Relaxed surfaces of Ti2Co3Pt3 (Pmmm)

Miller indices refer to the conventional cell with roughly a = 3.8 Å, b = 3.8 Å, c = 7.5 Å. A slab's termination, or an adsorbate's site, needn't be the most stable one. Unless it was free, the lattice is the bulk crystal's, which may come from another functional.

A (001) slab (3 Co, 3 Pt and 2 Ti atoms, net moment 3.7 μB), relaxed in r2SCAN with the first 4 atoms held:
8
Lattice="3.7462 0 0 0 3.7811 0 0 0 20.3196" pbc="T T F"
Pt 1.873 1.891 6.134
Ti 0 0 6.198
Co 1.873 0 7.933
Co 0 1.891 7.933
Ti 0 0 9.833
Pt 1.873 1.891 9.779
Pt 1.873 0 11.716
Co 0 1.891 11.744

A (001) slab (3 Co, 3 Pt and 2 Ti atoms, net moment 3.6 μB), relaxed in r2SCAN with the first 4 atoms held:
8
Lattice="3.7462 0 0 0 3.7811 0 0 0 20.3196" pbc="T T F"
Pt 1.873 0 6.146
Co 0 1.891 6.127
Ti 0 0 8.089
Pt 1.873 1.891 8.054
Co 1.873 0 9.927
Co 0 1.891 9.927
Ti 0 0 11.662
Pt 1.873 1.891 11.728

A (001) slab with H added as an adsorbate (6 Co, 1 H, 6 Pt and 4 Ti atoms, net moment 6.9 μB), relaxed in r2SCAN with the first 8 atoms held:
17
Lattice="3.7462 3.7811 0 -3.7462 3.7811 0 0 0 20.3196" pbc="T T F"
Co 0 1.891 6.127
Pt -1.873 3.781 6.146
Pt 1.873 3.781 6.146
Co 0 5.672 6.127
Ti 0 0 8.089
Pt -1.873 1.891 8.054
Pt 1.873 1.891 8.054
Ti 0 3.781 8.089
Co 0.022 1.891 9.921
Co -1.873 3.801 9.918
Co 1.873 3.762 9.92
Co -0.022 5.673 9.918
Ti 0.002 0.008 11.693
Ti 0.001 3.774 11.692
Pt 1.868 5.671 11.655
Pt -1.866 5.674 11.799
H -1.908 5.573 13.398
